Relaxed point defects in BaGe2O5 (Cmce)

Each is one defect in a periodic cell, named by the atoms that it adds and removes. Nearby atoms may have rearranged, and its site needn't be the most stable one. Unless it was free, the lattice is the bulk crystal's, which may come from another functional.

One interstitial Se atom (Ba12Ge24O60Se, charge -2), loosely relaxed in r2SCAN:
97
Lattice="-8.319 -4.937 0 8.319 -4.937 0 0 0 14.3577" pbc="T T T"
Ba 2.823 -3.322 0.775
O 6.92 -5.603 0.982
Ba -2.921 -3.357 1.037
Ba 0.045 -8.117 1.106
O -1.441 -5.765 1.241
O -0.138 -3.19 1.333
O 1.333 -0.988 1.292
O -4.183 -5.923 1.361
O 4.046 -5.751 1.523
O 1.461 -5.621 1.457
O -5.565 -3.334 1.451
O 5.5 -3.27 1.459
Ge -5.596 -5.017 2.043
Ge -0.074 -4.865 2.032
Ge 5.608 -4.995 2.132
Ge -0.271 -1.483 2.275
Ge -2.728 -6.62 2.58
Ge 2.801 -6.436 2.832
O -1.951 -1.977 2.968
O -0.207 -9.686 3.121
O -2.845 -4.895 3.303
O -1.281 -7.328 3.444
O 1.375 -7.289 3.513
Se 1.775 -3.379 3.742
O 4.03 -7.362 3.779
O -5.722 -5.114 3.783
O -0.273 -4.979 3.768
O -3.824 -7.226 3.888
O 5.422 -4.825 3.863
O 0.391 -1.992 3.862
O 2.894 -4.992 4.044
Ge 0.015 -6.667 4.579
Ge 5.502 -6.548 4.594
Ge -5.281 -6.637 4.833
Ge 0.174 -0.236 4.836
Ge -2.681 -4.965 5.049
O 0.112 -8.376 5.55
O -2.573 -3.268 5.598
O -1.303 -0.956 5.646
O -1.366 -5.92 5.817
O 1.209 -5.942 5.92
O -4.116 -5.614 5.926
O 1.531 -0.923 5.893
Ba -2.541 -8.333 6.025
O 4.426 -5.964 6.048
Ba -5.55 -3.358 6.026
Ge 2.849 -4.998 6.063
O 3.126 -3.122 6.14
Ba -0.007 -3.314 6.189
Ba 0.045 -6.579 8.337
Ba -5.48 -6.532 8.336
Ba -2.732 -1.647 8.375
O -1.33 -8.972 8.5
O -6.844 -4.077 8.53
O -4.154 -4.073 8.538
O -1.349 -4.038 8.517
O 4.409 -3.972 8.472
O 1.243 -3.942 8.482
O 2.807 -6.773 8.589
O -2.684 -6.607 8.609
O -0.006 -1.67 8.61
Ge 2.82 -4.901 8.683
Ge -8.267 -4.924 9.189
Ge -2.735 -4.931 9.2
Ge -2.716 -8.208 9.738
Ge 2.811 -8.202 9.78
Ge 0.032 -3.264 9.755
O -0.009 -4.944 10.544
O 2.813 -4.887 10.531
O 5.648 -4.947 10.546
O -5.506 -4.925 10.59
O -1.343 -7.472 10.761
O 1.429 -7.483 10.818
O -4.125 -2.541 10.806
O -1.339 -2.549 10.794
O 1.395 -2.502 10.758
O 4.241 -2.516 10.764
O -8.268 -4.944 10.939
O -2.74 -4.948 10.951
Ge 2.811 -3.374 11.529
Ge 0.022 -8.232 11.747
Ge -2.739 -3.297 11.749
Ge -5.532 -4.967 12.328
Ge -0.002 -4.97 12.276
Ge 5.603 -4.977 12.277
O 0.016 -6.649 12.924
O 1.488 -4.164 12.874
O 4.111 -4.181 12.877
O -2.746 -1.726 12.919
O 2.805 -1.736 12.871
O -1.331 -9.002 12.976
O 1.366 -9.041 13.029
O -4.104 -4.105 13.014
O -1.401 -4.102 13.008
Ba 2.786 -6.615 13.139
Ba 0.038 -1.665 13.133
Ba -2.763 -6.609 13.173

One interstitial Se atom (Ba12Ge24O60Se), loosely relaxed in r2SCAN:
97
Lattice="-8.319 -4.937 0 8.319 -4.937 0 0 0 14.3577" pbc="T T T"
Ba 2.821 -3.338 0.878
Ba 0.19 -8.29 1.125
O -2.469 -8.25 1.074
Ba -2.754 -3.335 1.117
O -1.26 -0.942 1.168
O 1.494 -5.851 1.319
O -4.026 -5.841 1.275
O 4.157 -5.835 1.301
O -1.297 -5.7 1.256
O -5.432 -3.367 1.55
O 0.187 -3.239 1.532
O 1.423 -0.93 1.464
Ge 5.648 -4.956 1.804
Ge 0.135 -4.94 2.088
Ge -5.423 -5.111 2.241
Ge -2.521 -6.567 2.384
Ge 2.795 -6.654 2.615
Ge -0.067 -1.611 2.582
O 2.995 -2.083 3.221
O -0.128 -9.765 3.293
O -1.198 -7.303 3.403
O -2.919 -5.025 3.362
O 2.57 -4.986 3.434
O -1.546 -2.427 3.371
Se 4.414 -3.17 3.472
O 1.419 -7.342 3.607
O 5.694 -4.989 3.588
O 4.122 -7.304 3.672
O -0.063 -4.931 3.821
O -5.717 -4.777 3.971
O 0.774 -1.959 4.217
Ge -2.753 -1.669 4.517
Ge 0.029 -6.646 4.572
Ge 2.472 -1.479 4.87
Ge 0.018 -0.1 5.042
Ge -2.822 -5.005 5.105
Ge 2.714 -4.906 5.182
O -0.036 -8.228 5.687
O -2.799 -3.299 5.7
O -4.223 -5.916 5.817
O -1.411 -5.876 5.807
O 4.211 -5.684 5.808
O 2.614 -3.201 5.808
O -1.45 -0.926 5.76
O 1.32 -5.816 5.896
Ba 2.77 -8.15 6.078
O -6.925 -5.585 6.159
Ba -0.11 -3.394 6.176
Ba 5.626 -3.342 6.281
Ba 0.041 -6.576 8.344
Ba -2.75 -1.649 8.325
Ba -5.523 -6.573 8.368
O -1.378 -9.024 8.521
O -4.167 -4.082 8.508
O -1.33 -4.072 8.542
O 1.37 -4.079 8.514
O 4.231 -4.066 8.525
O 1.466 -8.974 8.555
O -2.732 -6.64 8.622
O 2.812 -6.633 8.61
O 0.022 -1.708 8.62
Ge -8.268 -4.94 9.2
Ge -2.752 -4.937 9.218
Ge 2.801 -4.932 9.192
Ge -2.723 -8.213 9.796
Ge -5.504 -3.276 9.79
Ge 0.038 -3.274 9.793
O -5.479 -4.937 10.592
O 0.048 -4.938 10.583
O 5.598 -4.946 10.564
O -1.318 -7.48 10.745
O -4.094 -2.543 10.745
O 1.447 -2.538 10.745
O 1.454 -7.469 10.799
O -1.331 -2.535 10.786
O 4.218 -2.532 10.768
O -8.246 -4.946 10.941
O 2.823 -4.942 10.933
O -2.717 -4.942 10.958
Ge 2.826 -3.283 11.724
Ge 0.056 -8.227 11.753
Ge -2.722 -3.28 11.759
Ge -5.483 -4.94 12.336
Ge 0.039 -4.948 12.326
Ge 5.612 -4.948 12.308
O 0.053 -6.647 12.915
O -2.727 -1.704 12.916
O 2.827 -1.714 12.904
O -1.272 -9.029 12.967
O 1.409 -9.028 13.023
O -4.063 -4.066 13.01
O -1.372 -4.073 13.021
O 1.471 -4.081 12.988
O 4.175 -4.093 12.974
Ba -2.697 -6.6 13.189
Ba 2.827 -6.596 13.2
Ba 0.05 -1.637 13.208

One interstitial Se atom (Ba12Ge24O60Se, charge +2), loosely relaxed in r2SCAN:
97
Lattice="-8.319 -4.937 0 8.319 -4.937 0 0 0 14.3577" pbc="T T T"
Ba 2.716 -3.106 0.702
Ba -3.002 -3.328 0.86
Ba -0.205 -8.366 0.972
O -1.756 -5.848 1.018
O 0.841 -5.936 1.127
O 3.896 -5.592 1.176
O 1.073 -1.038 1.206
O -4.312 -5.881 1.478
O 6.609 -5.857 1.48
O -5.801 -3.596 1.536
O -0.257 -3.347 1.517
O 5.339 -3.322 1.674
Ge -0.535 -5.07 2.171
Se 2.229 -5.457 2.261
Ge -5.862 -5.335 2.307
Ge -2.812 -6.566 2.396
Ge 5.188 -5.001 2.381
Ge -0.284 -1.665 2.381
Ge 2.958 -7.7 3.086
O -0.957 -6.946 3.123
O -2.257 -4.761 3.157
O 4.63 -7.033 3.292
O -7.971 -5.009 3.298
O 2.223 -1.941 3.315
O 3.531 -4.567 3.607
O 0.557 -5.007 3.66
O -5.025 -4.483 3.767
O -0.963 -2.34 3.899
O 6.021 -4.923 3.96
O 1.565 -7.58 4.136
O -3.501 -6.738 4.091
Ge 0.099 -6.6 4.616
Ge -2.503 -1.673 4.745
Ge -5.295 -6.523 4.877
Ge -2.77 -5.047 4.904
Ge 0.032 -0.028 5.051
Ge 2.984 -4.917 5.258
O -2.747 -3.334 5.609
O -0.124 -8.211 5.706
O -1.263 -5.791 5.663
O -6.801 -5.77 5.753
O 2.882 -3.189 5.838
O 4.347 -5.907 5.887
O 1.51 -5.706 5.901
O -1.255 -0.895 6.008
O -4.15 -5.63 6.052
Ba -2.673 -8.244 6.243
Ba 0.06 -3.358 6.156
Ba -5.514 -3.314 6.372
Ba -5.573 -6.557 8.413
Ba -0.018 -6.562 8.384
Ba 5.54 -6.57 8.391
O -1.455 -8.988 8.527
O 1.382 -8.996 8.507
O -1.372 -4.069 8.467
O 1.317 -4.056 8.504
O 4.171 -4.076 8.471
O -2.788 -6.626 8.583
O 2.74 -6.629 8.607
O -4.221 -4.035 8.563
O -0.025 -1.692 8.589
Ge -2.791 -4.925 9.167
Ge 2.746 -4.922 9.164
Ge 8.287 -4.931 9.182
Ge -0.054 -3.262 9.747
Ge 2.728 -8.183 9.794
Ge 5.502 -3.269 9.753
O -5.619 -4.907 10.565
O -0.075 -4.915 10.55
O 5.478 -4.924 10.553
O -1.459 -7.45 10.743
O 1.317 -7.45 10.735
O -1.459 -2.518 10.708
O 1.313 -2.504 10.727
O 4.081 -2.519 10.677
O 4.082 -7.425 10.778
O -2.837 -4.91 10.907
O 2.705 -4.925 10.902
O 8.255 -4.916 10.923
Ge -0.072 -8.191 11.715
Ge 2.701 -3.259 11.665
Ge -2.841 -3.25 11.701
Ge -5.646 -4.895 12.301
Ge -0.089 -4.92 12.294
Ge 5.458 -4.925 12.293
O 2.69 -1.668 12.831
O -0.091 -6.625 12.858
O 5.462 -6.62 12.888
O 1.343 -4.051 12.939
O 4.038 -4.025 12.923
O -1.442 -9.004 12.975
O 1.251 -8.978 12.986
Ba -2.844 -6.55 13.011
O -4.214 -4.055 12.97
O -1.512 -4.032 12.957
Ba 2.655 -6.547 13.115
Ba -0.102 -1.637 13.053

One interstitial Se atom (Ba12Ge24O60Se, charge +4), loosely relaxed in r2SCAN:
97
Lattice="-8.319 -4.937 0 8.319 -4.937 0 0 0 14.3577" pbc="T T T"
Ba 0.156 -8.155 0.74
O 4.193 -5.819 0.904
O -1.439 -5.86 1.318
O -4.127 -5.806 1.311
Ba -2.786 -3.266 1.251
O 1.42 -5.876 1.374
Ba 2.786 -3.375 1.407
O -2.654 -8.276 1.485
O 2.737 -8.206 1.461
O -0.002 -3.286 1.507
O 1.354 -0.889 1.457
O 7.09 -5.63 1.576
Ge -0.029 -5.014 2.043
Ge -5.531 -4.963 2.082
Ge -2.833 -6.555 2.519
Ge 2.601 -6.755 2.709
Ge 0.009 -1.715 2.684
Ge 6.541 -4.344 2.817
O 2.702 -5.072 3.411
O -2.765 -4.974 3.403
O -1.442 -7.533 3.49
O 4.138 -7.36 3.493
O 1.268 -7.496 3.649
O -4.17 -7.333 3.551
O 8.193 -4.932 3.578
O -1.419 -2.405 3.627
O 1.348 -2.422 3.689
O -0.081 -5.073 3.778
O -5.584 -4.97 3.821
O 5.368 -4.94 3.919
Ge -2.844 -1.715 4.581
Ge 2.787 -1.697 4.618
Ge -0.013 -6.672 4.667
Ge -2.81 -4.995 5.148
Ge 2.753 -4.998 5.164
Ge -0.025 -0.05 5.366
O -2.823 -3.296 5.72
O 2.772 -3.294 5.726
O -0.071 -8.198 5.836
O -1.403 -5.915 5.803
O 1.315 -5.852 5.849
O -4.222 -5.857 5.851
O 4.134 -5.916 5.852
O -1.465 -0.928 5.917
O 1.423 -0.907 5.916
Ba -0.026 -3.358 6.027
Ba -5.574 -3.344 6.076
Ba 5.478 -3.324 6.167
Ba 5.484 -6.545 8.183
Ba -5.568 -6.521 8.281
Ba -0.019 -6.511 8.327
O 1.434 -8.957 8.439
O -1.455 -8.941 8.427
O -4.212 -4.011 8.5
O 1.324 -4.016 8.505
O 4.141 -3.948 8.501
O -0.061 -1.67 8.516
O -2.816 -6.571 8.634
O 2.78 -6.572 8.628
O -1.393 -3.953 8.552
Ge -0.016 -9.816 8.982
Ge -2.8 -4.872 9.206
Ge 2.763 -4.869 9.191
Ge 2.8 -8.17 9.736
Ge 0 -3.194 9.691
Ge -2.834 -8.153 9.77
O 5.387 -4.931 10.424
O -5.565 -4.896 10.534
O -0.061 -4.795 10.576
O -1.403 -7.462 10.716
O 1.363 -7.446 10.669
O 1.292 -2.377 10.705
O 8.21 -4.937 10.771
O -4.153 -2.534 10.797
O 2.724 -4.8 10.945
O 4.155 -2.509 10.864
O -1.42 -2.336 10.864
O -2.746 -4.892 10.951
Ge 6.556 -5.524 11.53
Ge 0.019 -8.154 11.666
Ge 2.622 -3.12 11.655
Ge -2.82 -3.311 11.834
Ge -5.523 -4.908 12.273
Ge -0.017 -4.855 12.311
O 0.006 -6.584 12.845
O 7.1 -4.236 12.771
O 1.364 -8.979 12.898
Ba 2.797 -6.496 12.945
O 2.748 -1.662 12.896
O -2.64 -1.592 12.863
O -4.118 -4.06 13.04
O -1.429 -4.011 13.037
O 1.432 -3.997 12.982
Ba -2.779 -6.599 13.105
O 4.189 -4.042 13.433
Ba 0.166 -1.718 13.616
Se 5.279 -4.929 14.351

One interstitial Se atom (Ba12Ge24O60Se, charge -1, atomic moments summing to 0.8 μB), loosely relaxed in r2SCAN:
97
Lattice="-8.319 -4.937 0 8.319 -4.937 0 0 0 14.3577" pbc="T T T"
Ba 0.029 -8.22 1.139
Ba -2.755 -3.331 1.107
O -4.115 -5.778 1.415
O -1.406 -5.777 1.43
O 1.443 -5.796 1.426
O -1.288 -0.869 1.389
O 1.345 -0.86 1.403
O 2.737 -8.195 1.508
O -0.01 -3.235 1.504
Ba 2.667 -3.201 1.524
O -2.632 -8.05 1.681
O 4.179 -6.128 1.715
Ge 5.568 -4.926 2.041
Ge -5.549 -4.932 2.092
Ge 0.018 -4.94 2.104
Ge -2.755 -6.555 2.737
Ge -0.06 -1.63 2.664
Ge 2.741 -6.654 2.751
O -0.036 -9.838 3.459
O 2.72 -4.958 3.53
O -2.799 -4.89 3.495
O -1.461 -2.392 3.606
O -4.203 -7.291 3.681
O 1.31 -7.349 3.657
O 1.308 -2.351 3.712
O -1.42 -7.274 3.788
O -5.591 -4.922 3.835
O 5.52 -4.936 3.806
O 4.031 -7.394 3.875
O -0.011 -4.912 3.851
Ge 5.506 -6.584 4.626
Ge -5.576 -6.554 4.668
Ge -0.006 -6.56 4.685
Ge -0.008 -9.84 5.201
Ge -2.766 -4.904 5.244
Ge 2.778 -4.923 5.265
O 0.008 -8.157 5.837
O -2.75 -3.21 5.84
O 2.752 -3.207 5.815
O -6.901 -5.758 5.899
O -4.203 -5.77 5.902
O 1.347 -5.796 5.929
O 4.216 -5.75 5.937
O -1.336 -5.741 5.943
O -1.423 -0.855 5.867
Ba -2.764 -8.221 6.045
Ba 2.772 -8.221 6.095
Ba -0.012 -3.27 6.052
Ba -5.55 -6.564 8.227
Ba 0.016 -6.59 8.332
Ba -2.75 -1.67 8.292
O -1.389 -9.001 8.44
O 4.249 -4.171 8.363
O -1.318 -4.125 8.441
O -2.717 -6.651 8.495
O -6.873 -4.091 8.466
O -4.174 -4.088 8.472
O 1.379 -4.065 8.461
O 0.013 -1.712 8.523
O 2.782 -6.663 8.566
Ge -2.75 -4.973 9.138
Ge 2.818 -4.941 9.115
Ge 0.009 -0.018 9.135
Ge -5.539 -3.305 9.718
Ge 0.008 -3.306 9.694
Ge 5.534 -3.289 9.682
O 3.978 -2.507 10.308
O 5.588 -4.983 10.45
O -5.554 -4.95 10.527
O 0.013 -4.957 10.526
O -1.408 -2.593 10.6
O -1.435 -7.501 10.727
O 1.366 -7.5 10.692
O -4.177 -2.588 10.736
O 1.306 -2.516 10.735
O -2.775 -4.994 10.887
O 2.765 -4.928 10.857
O 0.004 -0.027 10.876
Ge 2.78 -3.203 11.567
Ge -0.012 -8.239 11.685
Ge -2.72 -3.327 11.663
Ge 5.687 -4.982 12.206
Ge -5.497 -4.955 12.269
Ge 0.084 -4.936 12.271
O 4.421 -3.59 12.344
O -2.618 -1.817 12.74
O 2.806 -1.705 12.829
O -1.205 -9.035 12.932
O 0.033 -6.645 12.865
O 1.521 -4.085 12.94
Ba 2.736 -6.706 12.999
O -6.922 -4.112 12.97
O -4.068 -4.114 12.979
O -1.347 -4.097 12.951
Ba 0.085 -1.675 13.238
Ba -2.695 -6.508 13.355
Se 4.511 -4.694 14.219

One interstitial Se atom (Ba12Ge24O60Se, charge +1, atomic moments summing to 0.8 μB), loosely relaxed in r2SCAN:
97
Lattice="-8.319 -4.937 0 8.319 -4.937 0 0 0 14.3577" pbc="T T T"
Ba 2.817 -3.313 0.854
Ba 0.224 -8.287 1.094
O -2.5 -8.23 1.105
Ba -2.736 -3.342 1.065
O -1.22 -0.93 1.116
O -1.271 -5.715 1.239
O -4.021 -5.888 1.281
O 1.533 -5.823 1.323
O 4.172 -5.827 1.286
O 0.192 -3.233 1.53
O 1.454 -0.94 1.485
O -5.413 -3.373 1.557
Ge 5.69 -4.985 1.748
Ge 0.148 -4.936 2.072
Ge -2.52 -6.591 2.315
Ge -5.405 -5.102 2.251
Ge 2.81 -6.639 2.597
Ge -0.056 -1.611 2.573
O -0.182 -9.763 3.266
O -2.969 -5.092 3.342
O -1.592 -2.375 3.31
O 3.052 -2.131 3.281
O -1.281 -7.317 3.429
O 2.674 -4.919 3.443
O 5.603 -4.959 3.536
O 1.394 -7.279 3.572
Se 4.442 -3.238 3.593
O 4.092 -7.304 3.685
O -0.059 -4.93 3.803
O -5.742 -4.796 3.97
O 0.755 -1.957 4.215
Ge -2.774 -1.673 4.517
Ge -0.002 -6.637 4.571
Ge 2.455 -1.492 4.887
Ge 0.01 -0.102 5.015
Ge -2.834 -5.019 5.088
Ge 2.705 -4.906 5.223
O -0.04 -8.229 5.651
O -2.8 -3.306 5.662
O -1.476 -0.906 5.723
O -4.223 -5.933 5.811
O -1.41 -5.869 5.789
O 4.215 -5.681 5.812
O 2.595 -3.203 5.841
O 1.305 -5.817 5.888
Ba 2.757 -8.158 6.099
O -6.945 -5.578 6.156
Ba -0.122 -3.377 6.197
Ba -2.67 -8.269 6.368
Ba -5.527 -6.572 8.393
Ba 0.044 -6.586 8.389
Ba -2.75 -1.649 8.359
O -1.374 -9.025 8.542
O -4.168 -4.081 8.506
O -1.33 -4.075 8.545
O 1.368 -4.085 8.522
O 4.23 -4.066 8.544
O 1.467 -8.976 8.557
O -2.731 -6.642 8.634
O 2.812 -6.633 8.612
O 0.022 -1.71 8.626
Ge -8.261 -4.944 9.21
Ge -2.756 -4.936 9.217
Ge 2.799 -4.935 9.204
Ge -2.721 -8.214 9.814
Ge -5.503 -3.277 9.792
Ge 0.039 -3.276 9.8
O -5.479 -4.936 10.595
O 0.051 -4.937 10.592
O 5.601 -4.946 10.577
O -4.094 -2.542 10.747
O 1.45 -2.538 10.747
O -1.32 -7.477 10.763
O 1.454 -7.466 10.798
O -1.331 -2.532 10.786
O 4.22 -2.528 10.778
O -8.245 -4.943 10.95
O 2.825 -4.941 10.944
O -2.716 -4.938 10.955
Ge 2.827 -3.281 11.728
Ge 0.063 -8.224 11.757
Ge -2.72 -3.279 11.756
Ge -5.479 -4.939 12.338
Ge 0.047 -4.947 12.335
Ge 5.618 -4.95 12.318
O 0.062 -6.646 12.923
O -2.723 -1.707 12.921
O 2.831 -1.711 12.908
O -1.27 -9.027 12.984
O 1.415 -9.024 13.025
O -4.059 -4.069 13.013
O -1.369 -4.074 13.02
O 1.477 -4.079 12.995
O 4.183 -4.091 12.984
Ba -2.695 -6.595 13.128
Ba 2.835 -6.595 13.167
Ba 0.062 -1.647 13.158

One interstitial Se atom (Ba12Ge24O60Se, charge +3, atomic moments summing to 0.8 μB), loosely relaxed in r2SCAN:
97
Lattice="-8.319 -4.937 0 8.319 -4.937 0 0 0 14.3577" pbc="T T T"
Se 5.138 -4.935 -0.001
Ba 0.155 -8.102 0.743
O 4.028 -5.82 0.994
Ba -2.797 -3.21 1.228
O 1.403 -5.794 1.377
O -4.125 -5.72 1.356
O -1.428 -5.741 1.357
Ba 2.824 -3.29 1.43
O 2.73 -8.15 1.45
O 0.007 -3.198 1.526
O 1.344 -0.816 1.457
O -2.601 -8.05 1.608
O 7.07 -5.518 1.587
Ge -5.542 -4.89 2.099
Ge -0.014 -4.924 2.075
Ge -2.811 -6.463 2.569
Ge 2.645 -6.646 2.652
Ge 0.008 -1.622 2.685
Ge 6.541 -4.227 2.836
O 2.718 -4.984 3.421
O -2.755 -4.885 3.449
O 4.15 -7.29 3.488
O -0.119 -9.787 3.592
O -1.405 -7.438 3.613
O 1.317 -7.395 3.636
O -4.161 -7.248 3.606
O -1.411 -2.333 3.624
O 1.347 -2.341 3.695
O -0.057 -4.991 3.813
O -5.59 -4.903 3.84
O 5.385 -4.865 3.936
Ge -5.532 -6.57 4.64
Ge 5.484 -6.589 4.573
Ge 0.011 -6.618 4.668
Ge -2.793 -4.942 5.194
Ge 2.762 -4.946 5.171
Ge 8.31 -4.933 5.378
O -2.811 -3.229 5.732
O 2.773 -3.244 5.747
O -1.382 -5.847 5.848
O -0.025 -8.149 5.864
O 4.147 -5.864 5.854
O -4.215 -5.796 5.887
O 1.331 -5.802 5.866
O -1.45 -0.873 5.926
O 1.435 -0.864 5.931
Ba -0.019 -3.31 6.028
Ba 2.756 -8.234 6.06
Ba 5.495 -3.278 6.178
Ba 5.494 -6.588 8.174
Ba -5.563 -6.569 8.292
Ba -0.019 -6.556 8.323
O -1.451 -8.993 8.428
O 1.433 -9.003 8.421
O -4.216 -4.071 8.466
O 1.33 -4.063 8.487
O -1.383 -4.021 8.503
O 4.146 -4.004 8.496
O -0.027 -1.718 8.489
O -2.811 -6.638 8.621
O 2.772 -6.624 8.605
Ge 8.308 -4.933 8.975
Ge -2.794 -4.925 9.159
Ge 2.761 -4.921 9.179
Ge -5.533 -3.297 9.713
Ge 0.009 -3.249 9.684
Ge 5.483 -3.278 9.779
O 5.383 -5.002 10.417
O -5.593 -4.965 10.513
O -0.059 -4.877 10.539
O -1.413 -7.534 10.731
O 1.345 -7.527 10.656
O -4.163 -2.621 10.748
O 1.313 -2.473 10.718
O -1.408 -2.43 10.739
O -0.12 -0.081 10.762
O -2.756 -4.983 10.903
O 2.717 -4.885 10.93
O 4.147 -2.577 10.862
Ge 6.538 -5.641 11.517
Ge 0.006 -8.247 11.668
Ge 2.643 -3.223 11.699
Ge -2.812 -3.406 11.784
Ge -5.542 -4.979 12.254
Ge -0.014 -4.945 12.277
O -2.603 -1.819 12.745
O 0.006 -6.67 12.827
O 7.068 -4.351 12.767
O 1.344 -9.051 12.895
Ba 2.825 -6.578 12.922
O 2.73 -1.719 12.901
O -4.126 -4.149 12.997
O -1.429 -4.128 12.994
O 1.404 -4.077 12.974
Ba -2.798 -6.66 13.124
O 4.03 -4.051 13.359
Ba 0.157 -1.768 13.611
